Relaxed structures: Fddd TiGe2(010) on C2/m Ga4GeO8(20-1)

3 cells of TiGe2(010) on 3 of Ga4GeO8(20-1), with [301] along [132]; the film is strained by +3.2% and +2.6% in the plane and −1.1% along its normal. The learned potential PET-MAD placed the film on the substrate, for up to three pairs of terminations. DFT then relaxed up to 6 Å on each side of the interface, with the rest of the substrate held and the rest of the film rigid, and the same atoms of each slab alone.

The interface (36 Ga, 45 Ge, 72 O and 18 Ti atoms), relaxed in r2SCAN+rVV10:
171
Lattice="-4.5107 -7.7177 0 4.5107 -7.7177 0 0 0 44.8" pbc="T T F"
O -0.001 -14.334 6.717
O -1.504 -6.616 6.717
O 1.503 -6.616 6.717
Ga -3.007 -6.803 7.595
Ga 0 -6.804 7.595
Ga 3.007 -6.804 7.595
O -3.01 -8.342 8.746
O -0.003 -8.342 8.746
O 3.004 -8.342 8.746
O -3.008 -5.354 8.95
O 0 -5.354 8.95
O 3.007 -5.354 8.95
O -1.505 -10.583 9.071
O 1.502 -10.583 9.071
O -0.002 -2.865 9.071
Ga -0.002 -11.781 9.172
Ga -1.506 -4.063 9.172
Ga 1.501 -4.063 9.172
Ge -1.506 -8.848 9.808
Ge 1.501 -8.848 9.808
Ge -0.003 -1.131 9.808
O -0.002 -14.899 10.633
O -1.505 -7.181 10.633
O 1.502 -7.181 10.633
Ga -3.009 -6.054 10.894
Ga -0.002 -6.055 10.894
Ga 3.005 -6.055 10.894
O 0 -12.323 11.039
O -3.009 -9.399 10.972
O -0.002 -9.399 10.972
O 3.005 -9.399 10.972
O -1.503 -4.606 11.039
O 1.504 -4.606 11.039
Ga 0 -10.81 12.148
Ga -1.504 -3.092 12.148
Ga 1.504 -3.092 12.148
O -3.007 -6.182 12.836
O 0 -6.182 12.836
O 3.007 -6.182 12.836
O -1.504 -10.862 13.168
O 1.504 -10.862 13.168
O 0 -3.144 13.168
Ga 0 -13.988 13.862
Ga -1.504 -6.27 13.862
Ga 1.504 -6.27 13.862
O -1.504 -7.814 14.872
O 1.504 -7.814 14.872
O 0 -0.096 14.872
O 0 -12.497 14.999
O -1.504 -4.779 14.999
O 1.504 -4.779 14.999
Ga -1.504 -11.126 15.094
Ga 1.504 -11.126 15.094
Ga 0 -3.408 15.094
O -3.007 -9.976 15.413
O 0 -9.976 15.413
O 3.007 -9.976 15.413
Ge -3.007 -8.254 16.036
Ge 0 -8.254 16.036
Ge 3.007 -8.254 16.036
O -3.007 -6.532 16.659
O 0 -6.532 16.659
O 3.007 -6.532 16.659
Ga 0 -13.1 16.978
Ga -1.504 -5.382 16.978
Ga 1.504 -5.382 16.978
O -1.504 -11.728 17.073
O 1.504 -11.728 17.073
O 0 -4.011 17.073
O -1.504 -8.694 17.2
O 1.504 -8.694 17.2
O 0 -0.976 17.2
Ga -1.504 -10.237 18.21
Ga 1.504 -10.237 18.21
Ga 0 -2.52 18.21
O 0 -13.363 18.904
O -1.504 -5.646 18.904
O 1.504 -5.646 18.904
O 0 -10.326 19.236
O -1.504 -2.608 19.236
O 1.504 -2.608 19.236
Ga 0.002 -5.767 19.912
Ga -3.009 -5.726 19.947
Ga 3.007 -5.737 19.909
O -1.522 -11.946 21.041
O -3.009 -7.241 21.004
O 0.031 -7.248 21.009
O 2.981 -7.236 20.96
O 0.03 -4.255 21.032
O 1.49 -11.964 21.098
Ga -1.51 -2.871 21.139
Ga 1.502 -2.814 21.146
Ga 0.011 -10.551 21.178
O -1.501 -9.415 21.438
O 1.515 -9.436 21.493
O -0.007 -1.708 21.451
Ge 4.507 -7.711 22.122
Ge -1.494 -7.743 22.19
Ge 1.508 -7.714 22.152
O -0.05 -13.699 22.758
O -1.468 -6.005 22.777
Ga -1.512 -12.499 22.912
O 1.515 -5.99 22.888
Ga 0.013 -4.832 22.921
Ga 1.473 -12.566 23.125
O -1.44 -3.496 23.074
O -0.058 -11.148 23.169
O 3.017 -8.155 23.235
O 1.491 -3.481 23.169
O -2.992 -8.219 23.305
O 0.001 -8.222 23.317
Ga 3.022 -9.745 24.171
Ga -3.034 -9.748 24.409
Ga 0.068 -9.72 24.453
O -0.098 -1.995 25.314
O -1.491 -10.035 25.385
O 1.657 -9.583 25.366
Ge -2.833 -5.253 25.492
Ge 0.733 -4.947 26.524
Ge 0.32 -14.724 26.58
Ti 2.989 -8.797 26.983
Ti -1.673 -11.14 27.093
Ti -1.489 -6.052 27.404
Ge 0.757 -7.503 27.616
Ge 0.691 -12.181 27.681
Ge 0.728 -2.189 27.955
Ge 2.953 -6.02 28.274
Ge -1.485 -8.648 28.428
Ge -1.541 -3.443 28.456
Ti 0.721 -9.889 29.209
Ti -3.709 -7.318 29.163
Ti 0.714 -4.737 29.224
Ge -1.542 -11.189 29.933
Ge 2.998 -8.569 29.852
Ge -1.53 -6.015 30.038
Ge 0.729 -7.323 30.495
Ge 0.721 -12.459 30.594
Ge 0.729 -2.158 30.596
Ti 2.988 -6.038 31.216
Ti -1.498 -8.601 31.282
Ti -1.538 -3.459 31.277
Ge 0.737 -9.886 32.023
Ge -3.774 -7.313 32.023
Ge 0.737 -4.74 32.023
Ge -1.519 -11.175 32.745
Ge 2.992 -8.602 32.745
Ge -1.519 -6.03 32.745
Ti 0.737 -12.459 33.492
Ti 0.737 -7.313 33.492
Ti 0.737 -2.168 33.492
Ge -1.518 -8.6 34.218
Ge 2.993 -6.027 34.218
Ge -1.518 -3.455 34.218
Ge 0.738 -9.891 34.783
Ge -3.773 -7.318 34.783
Ge 0.738 -4.746 34.783
Ti -1.522 -11.172 35.475
Ti 2.989 -8.599 35.475
Ti -1.522 -6.027 35.475
Ge 0.74 -12.461 36.447
Ge 0.74 -7.316 36.447
Ge 0.74 -2.171 36.447
Ge -1.511 -8.61 37.025
Ge 3 -6.037 37.025
Ge -1.511 -3.465 37.025
Ti 0.753 -9.884 37.479
Ti -3.757 -7.312 37.479
Ti 0.753 -4.739 37.479
Ge -1.483 -11.198 38.162
Ge 3.027 -8.625 38.162
Ge -1.484 -6.053 38.162

The strained slab of Fddd TiGe2(010) alone (36 Ge and 18 Ti atoms), relaxed in r2SCAN+rVV10:
54
Lattice="-4.5107 -7.7177 0 4.5107 -7.7177 0 0 0 25.6" pbc="T T F"
Ge 0.57 -9.853 6.925
Ge -3.929 -7.297 6.925
Ge 0.573 -4.713 6.923
Ti -1.59 -11.254 7.642
Ti 2.921 -8.682 7.644
Ti -1.591 -6.109 7.642
Ge 0.726 -12.451 8.032
Ge 0.73 -7.301 8.046
Ge 0.725 -2.165 8.048
Ge -1.494 -8.665 8.703
Ge 3.018 -6.089 8.712
Ge -1.497 -3.522 8.712
Ti 0.739 -9.958 9.653
Ti -3.776 -7.385 9.654
Ti 0.737 -4.812 9.655
Ge -1.531 -11.228 10.346
Ge 2.978 -8.655 10.348
Ge -1.533 -6.083 10.346
Ge 0.734 -12.517 10.972
Ge 0.734 -7.372 10.969
Ge 0.734 -2.227 10.969
Ti -1.515 -8.662 11.636
Ti 2.995 -6.09 11.638
Ti -1.515 -3.517 11.638
Ge 0.735 -9.948 12.442
Ge -3.776 -7.376 12.442
Ge 0.735 -4.803 12.442
Ge -1.52 -11.237 13.164
Ge 2.99 -8.665 13.164
Ge -1.52 -6.092 13.164
Ti 0.735 -12.521 13.911
Ti 0.735 -7.376 13.911
Ti 0.735 -2.231 13.911
Ge -1.52 -8.663 14.637
Ge 2.991 -6.09 14.637
Ge -1.52 -3.518 14.637
Ge 0.736 -9.953 15.202
Ge -3.775 -7.381 15.202
Ge 0.736 -4.808 15.202
Ti -1.524 -11.235 15.894
Ti 2.987 -8.662 15.894
Ti -1.524 -6.089 15.894
Ge 0.738 -12.524 16.866
Ge 0.738 -7.378 16.866
Ge 0.738 -2.233 16.866
Ge -1.513 -8.673 17.443
Ge 2.998 -6.1 17.443
Ge -1.513 -3.528 17.443
Ti 0.752 -9.947 17.898
Ti -3.759 -7.375 17.898
Ti 0.752 -4.802 17.898
Ge -1.485 -11.261 18.581
Ge 3.025 -8.688 18.581
Ge -1.485 -6.116 18.581
